Relaxed structures: P-6m2 WC(10-10) on C2/m CuAl(001)

3 cells of WC(10-10) on 1 of CuAl(001), with [1-213] along [010]; the film is strained by +0.7% and −2.5% in the plane and +0.5% along its normal. The learned potential PET-MAD placed the film on the substrate, for up to three pairs of terminations. DFT then relaxed up to 6 Å on each side of the interface, with the rest of the substrate held and the rest of the film rigid, and the same atoms of each slab alone.

The interface (15 Al, 15 C, 15 Cu and 15 W atoms), relaxed in r2SCAN+rVV10:
60
Lattice="4.0622 0 0 2.0311 5.966 0 0 0 40.96" pbc="T T F"
Cu 4.061 2.421 6.549
Cu 2.027 4.031 6.597
Al 4.059 0.181 7.676
Al 2.029 2.011 7.748
Al 4.056 4.26 8.085
Cu 2.03 0.346 9.415
Cu 4.06 1.959 9.413
Al 2.031 5.558 10.636
Al 2.03 2.704 10.689
Cu 4.059 4.131 10.678
Cu 2.031 0.349 11.943
Cu 4.062 1.987 12.011
Al 4.062 4.069 13.255
Al 4.062 0.113 13.47
Al 2.031 2.123 13.686
Cu 2.031 4.204 14.93
Cu 4.062 5.842 14.997
Al 4.062 3.508 16.249
Al 4.062 0.62 16.301
Cu 2.031 2.064 16.275
Cu 2.031 4.242 17.589
Cu 4.062 5.864 17.604
Al 2.025 1.962 18.837
Al 4.066 3.999 19.062
Al 4.061 0.041 19.321
Cu 4.042 2.088 20.472
Cu 2.035 3.811 20.473
Al 1.987 1.812 21.997
Al 4.089 4.072 22.012
Cu 6.083 5.939 21.967
C 3.025 0.952 23.597
C 1.007 2.948 23.568
C 3.046 4.943 23.589
W 0.988 0.951 24.395
W 3.034 2.946 24.4
W 5.083 4.945 24.394
C 2.02 1.955 26.072
C 4.05 3.94 26.072
C 2.02 5.93 26.076
W 4.051 1.954 26.921
W 2.019 3.941 26.92
W 4.051 5.93 26.917
C 3.036 0.958 28.599
C 1.005 2.946 28.599
C 3.036 4.935 28.599
W 1.003 0.96 29.45
W 3.034 2.949 29.45
W 5.065 4.938 29.45
C 2.015 1.952 31.125
C 4.046 3.941 31.125
C 6.077 5.93 31.125
W 4.049 1.955 31.99
W 2.017 3.944 31.99
W 4.049 5.932 31.99
C 3.031 0.96 33.692
C 5.062 2.949 33.692
C 3.031 4.937 33.692
W 1.002 0.962 34.441
W 3.033 2.95 34.441
W 5.064 4.939 34.441

The strained slab of P-6m2 WC(10-10) alone (15 C and 15 W atoms), relaxed in r2SCAN+rVV10:
30
Lattice="4.0622 0 0 2.0311 5.966 0 0 0 24" pbc="T T F"
C 3.029 0.967 6.65
C 5.061 2.955 6.65
C 3.029 4.944 6.65
W 0.998 0.967 7.269
W 3.029 2.955 7.269
W 5.061 4.944 7.269
C 2.014 1.961 8.985
C 4.045 3.949 8.985
C 6.076 5.938 8.985
W 4.045 1.961 9.823
W 2.014 3.949 9.823
W 4.045 5.938 9.823
C 3.03 0.965 11.505
C 5.061 2.954 11.505
C 3.03 4.942 11.505
W 0.997 0.968 12.356
W 3.028 2.957 12.356
W 5.059 4.945 12.356
C 2.009 1.96 14.031
C 4.04 3.949 14.031
C 6.071 5.937 14.031
W 4.043 1.962 14.896
W 2.012 3.951 14.896
W 4.043 5.94 14.896
C 3.026 0.968 16.598
C 5.057 2.956 16.598
C 3.026 4.945 16.598
W 0.996 0.969 17.348
W 3.027 2.958 17.348
W 5.059 4.947 17.348

The interface (15 Al, 15 C, 15 Cu and 15 W atoms), relaxed in r2SCAN+rVV10:
60
Lattice="4.0622 0 0 2.0311 5.966 0 0 0 40.96" pbc="T T F"
Cu 4.055 0.29 6.659
Al 2.024 1.685 6.653
Al 4.056 4.882 6.798
Cu 4.058 2.494 7.803
Cu 2.026 4.038 7.85
Al 4.062 0.186 9.146
Al 2.03 2.207 9.391
Al 4.058 4.18 9.636
Cu 2.03 0.324 10.851
Cu 4.061 1.933 10.885
Al 2.031 5.571 12.14
Al 2.031 2.684 12.192
Cu 4.062 4.128 12.166
Cu 2.031 0.349 13.444
Cu 4.062 1.987 13.512
Al 4.062 4.069 14.756
Al 4.062 0.113 14.971
Al 2.031 2.123 15.187
Cu 2.031 4.204 16.431
Cu 4.062 5.842 16.498
Al 4.066 0.616 17.805
Cu 2.034 2.065 17.787
Al 4.062 3.506 17.753
Cu 2.025 4.241 19.054
Cu 4.069 5.871 19.093
Al 2.043 1.968 20.369
Al 4.046 4.044 20.615
Al 4.068 0.039 20.791
Cu 4.098 2.061 21.967
Cu 1.991 3.858 21.974
C 0.957 0.997 23.503
C 5.11 4.906 23.502
C 3.037 2.951 23.558
W 3.033 0.962 24.241
W 3.038 4.943 24.245
W 1.005 2.949 24.315
C 4.051 5.935 25.933
C 4.043 1.953 25.958
C 2.027 3.952 25.957
W 2.02 1.956 26.797
W 4.05 3.949 26.797
W 6.082 5.935 26.788
C 1.004 0.963 28.474
C 3.035 2.951 28.474
C 5.067 4.94 28.474
W 3.034 0.965 29.325
W 5.065 2.954 29.325
W 3.034 4.943 29.325
C 4.046 1.957 31.001
C 2.015 3.946 31.001
C 4.046 5.934 31.001
W 2.017 1.96 31.865
W 4.048 3.949 31.865
W 6.08 5.937 31.865
C 1 0.965 33.568
C 3.031 2.954 33.568
C 5.062 4.942 33.568
W 3.033 0.967 34.317
W 5.064 2.955 34.317
W 3.033 4.944 34.317

The interface (15 Al, 15 C, 15 Cu and 15 W atoms), relaxed in r2SCAN+rVV10:
60
Lattice="4.0622 0 0 2.0311 5.966 0 0 0 40.96" pbc="T T F"
Al 4.059 0.045 6.661
Al 2.025 2.29 6.67
Al 4.056 4.137 7.026
Cu 2.03 0.354 8.226
Cu 4.059 1.963 8.262
Al 2.029 5.584 9.536
Al 2.029 2.708 9.572
Cu 4.058 4.15 9.602
Cu 2.029 0.366 10.861
Cu 4.06 1.979 10.885
Al 4.062 4.069 12.132
Al 4.062 0.113 12.348
Al 2.031 2.123 12.563
Cu 2.031 4.204 13.807
Cu 4.062 5.842 13.875
Al 4.062 3.508 15.127
Al 4.062 0.62 15.179
Cu 2.031 2.064 15.153
Cu 2.031 4.252 16.431
Cu 4.062 5.889 16.498
Al 2.03 2.008 17.741
Al 4.061 4.031 17.983
Al 4.063 0.061 18.137
Cu 4.058 2.136 19.441
Cu 2.028 3.762 19.489
Cu 2.026 5.937 20.662
Al 2.021 1.399 20.768
Al 4.059 4.528 20.832
Cu 4.072 2.092 21.98
Cu 2.007 3.815 22.004
C 0.971 0.992 23.519
C 5.089 4.892 23.531
C 3.03 2.948 23.571
W 3.029 0.949 24.258
W 5.062 2.944 24.338
W 3.031 4.939 24.271
C 4.037 1.944 25.978
C 2.023 3.942 25.982
C 4.046 5.927 25.956
W 2.015 1.947 26.818
W 4.045 3.939 26.819
W 6.077 5.927 26.811
C 1 0.953 28.497
C 3.031 2.942 28.497
C 5.062 4.931 28.497
W 3.029 0.956 29.347
W 5.06 2.945 29.347
W 3.029 4.933 29.347
C 4.041 1.948 31.023
C 2.01 3.937 31.023
C 4.041 5.925 31.023
W 2.013 1.951 31.887
W 4.044 3.939 31.887
W 6.075 5.928 31.887
C 0.995 0.956 33.59
C 3.026 2.944 33.59
C 5.058 4.933 33.59
W 3.028 0.957 34.339
W 5.059 2.946 34.339
W 3.028 4.935 34.339
